Relaxed structures: Sr3Bi2S4Te2

One point defect at a time was put into Sr3Bi2S4Te2: S vacancy (next to 6 Sr); Bi-on-Te antisite. The perfect cell has 33 atoms. Its lattice was held, and the atoms relaxed.

Sr3Bi2S4Te2 (R-3m), relaxed in r2SCAN+D3(BJ)-ATM:
{"group": "R-3m", "cell": {"a": 4.262, "c": 62.006}, "sites": [["Bi", "6c", 0, 0, 0.4455], ["S", "6c", 0, 0, 0.0833], ["S", "6c", 0, 0, 0.3613], ["Sr", "3a", 0, 0, 0], ["Sr", "6c", 0, 0, 0.2774], ["Te", "6c", 0, 0, 0.1927]]}

A neutral S vacancy (next to 6 Sr) in Sr3Bi2S4Te2 (R-3m), 33-atom cell, relaxed in r2SCAN+D3(BJ):
32
Lattice="6.3863 3.6871 0 0 7.3743 0 -2.1288 1.229 20.6078" pbc="T T T"
Sr 2.129 3.676 -0.001
Sr 6.377 3.692 0
Sr 4.267 7.38 -0.001
S 0 2.458 1.728
S 4.258 9.832 1.728
Sr -0.009 4.911 3.478
Sr 4.266 4.911 3.478
Sr 2.129 8.613 3.478
S 2.129 3.693 5.14
S 0.005 7.371 5.14
S 4.252 7.371 5.14
Bi 2.129 6.145 6.935
Bi 0 2.458 6.96
Bi 4.257 9.832 6.96
Te 0.001 4.917 8.712
Te 4.256 4.917 8.712
Te 2.129 8.602 8.712
Te 2.129 3.688 11.891
Te 0.001 7.374 11.892
Te 4.257 7.374 11.891
Bi 0 2.458 13.655
Bi 2.129 6.145 13.657
Bi 4.258 9.832 13.655
S -0.001 4.917 15.455
S 4.259 4.915 15.455
S 2.128 8.604 15.455
Sr 2.129 3.687 17.137
Sr 0 7.374 17.143
Sr 4.257 7.374 17.137
S 0 2.459 18.885
S 2.129 6.145 18.886
S 4.257 9.832 18.885

A neutral S vacancy (next to 6 Sr) in Sr3Bi2S4Te2 (R-3m), 33-atom cell, relaxed in rVV10:
32
Lattice="6.4644 3.7322 0 0 7.4645 0 -2.1548 1.2441 20.6101" pbc="T T T"
S 0 2.488 1.729
S 4.31 9.952 1.729
Sr -0.02 4.965 3.495
Sr 4.33 4.965 3.494
Sr 2.155 8.731 3.495
S 2.155 3.747 5.138
S 0.014 7.456 5.137
S 4.297 7.457 5.138
Bi 0 2.488 7.004
Bi 2.155 6.22 6.975
Bi 4.31 9.953 7.004
Te 0.001 4.977 8.797
Te 4.308 4.977 8.796
Te 2.155 8.708 8.797
Te 2.155 3.734 11.812
Te 0.001 7.464 11.812
Te 4.308 7.464 11.812
Bi 0 2.488 13.616
Bi 2.154 6.221 13.62
Bi 4.309 9.953 13.616
S -0.002 4.976 15.457
S 4.311 4.976 15.457
S 2.154 8.71 15.457
Sr 2.155 3.733 17.126
Sr 0 7.464 17.131
Sr 4.309 7.464 17.126
S 0 2.484 18.891
S 2.151 6.223 18.891
S 4.314 9.955 18.891
Sr 0 4.954 20.603
Sr 4.291 4.987 20.603
Sr 2.174 8.72 20.603

A neutral S vacancy (next to 6 Sr) in Sr3Bi2S4Te2 (R-3m), 33-atom cell, relaxed in r2SCAN+D3(BJ)-ATM:
32
Lattice="6.3932 3.6911 0 0 7.3822 0 -2.1311 1.2304 20.6686" pbc="T T T"
S 0 2.461 1.729
S 4.262 9.843 1.729
Sr -0.011 4.915 3.484
Sr 4.273 4.915 3.484
Sr 2.131 8.625 3.484
S 2.131 3.699 5.145
S 0.007 7.378 5.145
S 4.256 7.378 5.145
Bi 2.131 6.152 6.942
Bi 0 2.461 6.968
Bi 4.262 9.843 6.968
Te 0.001 4.922 8.717
Te 4.261 4.922 8.717
Te 2.131 8.611 8.717
Te 2.131 3.692 11.947
Te 0 7.382 11.948
Te 4.262 7.382 11.947
Bi 0 2.461 13.709
Bi 2.131 6.152 13.711
Bi 4.262 9.843 13.709
S -0.001 4.922 15.511
S 4.263 4.921 15.511
S 2.13 8.613 15.511
Sr 2.131 3.691 17.193
Sr 0 7.382 17.199
Sr 4.262 7.382 17.193
S 0 2.461 18.944
S 2.131 6.152 18.945
S 4.262 9.843 18.944
Sr 0 4.909 20.666
Sr 4.251 4.928 20.666
Sr 2.142 8.619 20.666

A neutral Bi-on-Te antisite in Sr3Bi2S4Te2 (R-3m), 33-atom cell, spin-polarized, relaxed in r2SCAN+D3(BJ):
33
Lattice="6.3863 3.6871 0 0 7.3743 0 -2.1288 1.229 20.6078" pbc="T T T"
S -0.001 2.459 1.76
S 2.129 6.146 1.762
S 4.257 9.832 1.762
Sr 0.002 4.917 3.468
Sr 4.258 4.914 3.468
Sr 2.127 8.604 3.468
S 2.129 3.687 5.193
S 0.001 7.374 5.193
S 4.26 7.373 5.203
Bi -0.004 2.46 6.977
Bi 2.134 6.147 6.977
Bi 4.259 9.827 6.977
Te -0.001 4.914 8.751
Te 4.259 4.918 8.751
Te 2.135 8.6 8.753
Bi 4.258 7.374 11.646
Te 2.128 3.685 11.902
Te 0.002 7.376 11.902
Bi -0.072 2.5 13.586
Bi 2.21 6.187 13.583
Bi 4.262 9.741 13.583
S -0.042 4.894 15.467
S 4.256 4.963 15.467
S 2.161 8.585 15.465
Sr 2.127 3.689 17.109
Sr -0.003 7.375 17.109
Sr 4.254 7.376 17.163
S 0.007 2.454 18.896
S 2.117 6.141 18.896
S 4.255 9.845 18.896
Sr -0.001 4.917 20.601
Sr 4.256 4.917 20.601
Sr 2.127 8.604 20.601

A neutral Bi-on-Te antisite in Sr3Bi2S4Te2 (R-3m), 33-atom cell, spin-polarized, relaxed in rVV10:
33
Lattice="6.4644 3.7322 0 0 7.4645 0 -2.1548 1.2441 20.6101" pbc="T T T"
S -0.001 2.489 1.757
S 2.156 6.221 1.758
S 4.309 9.951 1.758
Sr 0.003 4.978 3.468
Sr 4.31 4.973 3.468
Sr 2.152 8.71 3.468
S 2.155 3.732 5.18
S 0 7.465 5.18
S 4.31 7.464 5.192
Bi -0.006 2.491 7.002
Bi 2.161 6.224 7.002
Bi 4.31 9.946 7.002
Te -0.003 4.974 8.82
Te 4.31 4.98 8.82
Te 2.159 8.706 8.82
Bi 4.309 7.465 11.574
Te 2.155 3.732 11.828
Te 0 7.465 11.828
Bi -0.066 2.527 13.577
Bi 2.223 6.258 13.576
Bi 4.311 9.875 13.576
S -0.026 4.962 15.477
S 4.309 5.006 15.477
S 2.18 8.694 15.477
Sr 2.155 3.732 17.118
Sr 0 7.465 17.118
Sr 4.309 7.465 17.157
S 0.007 2.484 18.898
S 2.148 6.216 18.898
S 4.31 9.961 18.898
Sr 0 4.977 20.604
Sr 4.309 4.976 20.604
Sr 2.154 8.709 20.604

A neutral Bi-on-Te antisite in Sr3Bi2S4Te2 (R-3m), 33-atom cell, spin-polarized, relaxed in r2SCAN+D3(BJ)-ATM:
33
Lattice="6.3932 3.6911 0 0 7.3822 0 -2.1311 1.2304 20.6686" pbc="T T T"
S -0.001 2.461 1.763
S 2.132 6.152 1.765
S 4.262 9.842 1.765
Sr 0.002 4.923 3.473
Sr 4.262 4.919 3.473
Sr 2.13 8.613 3.473
S 2.132 3.691 5.2
S 0.001 7.382 5.2
S 4.264 7.381 5.21
Bi -0.004 2.463 6.986
Bi 2.136 6.154 6.986
Bi 4.263 9.838 6.986
Te -0.002 4.919 8.759
Te 4.264 4.924 8.759
Te 2.137 8.609 8.76
Bi 4.262 7.382 11.697
Te 2.131 3.69 11.955
Te 0 7.383 11.955
Bi -0.075 2.504 13.636
Bi 2.212 6.196 13.635
Bi 4.265 9.751 13.635
S -0.042 4.898 15.521
S 4.261 4.969 15.521
S 2.167 8.592 15.52
Sr 2.13 3.693 17.164
Sr -0.002 7.383 17.164
Sr 4.26 7.384 17.22
S 0.008 2.456 18.955
S 2.12 6.147 18.955
S 4.261 9.855 18.955
Sr 0 4.922 20.662
Sr 4.261 4.922 20.662
Sr 2.13 8.613 20.662
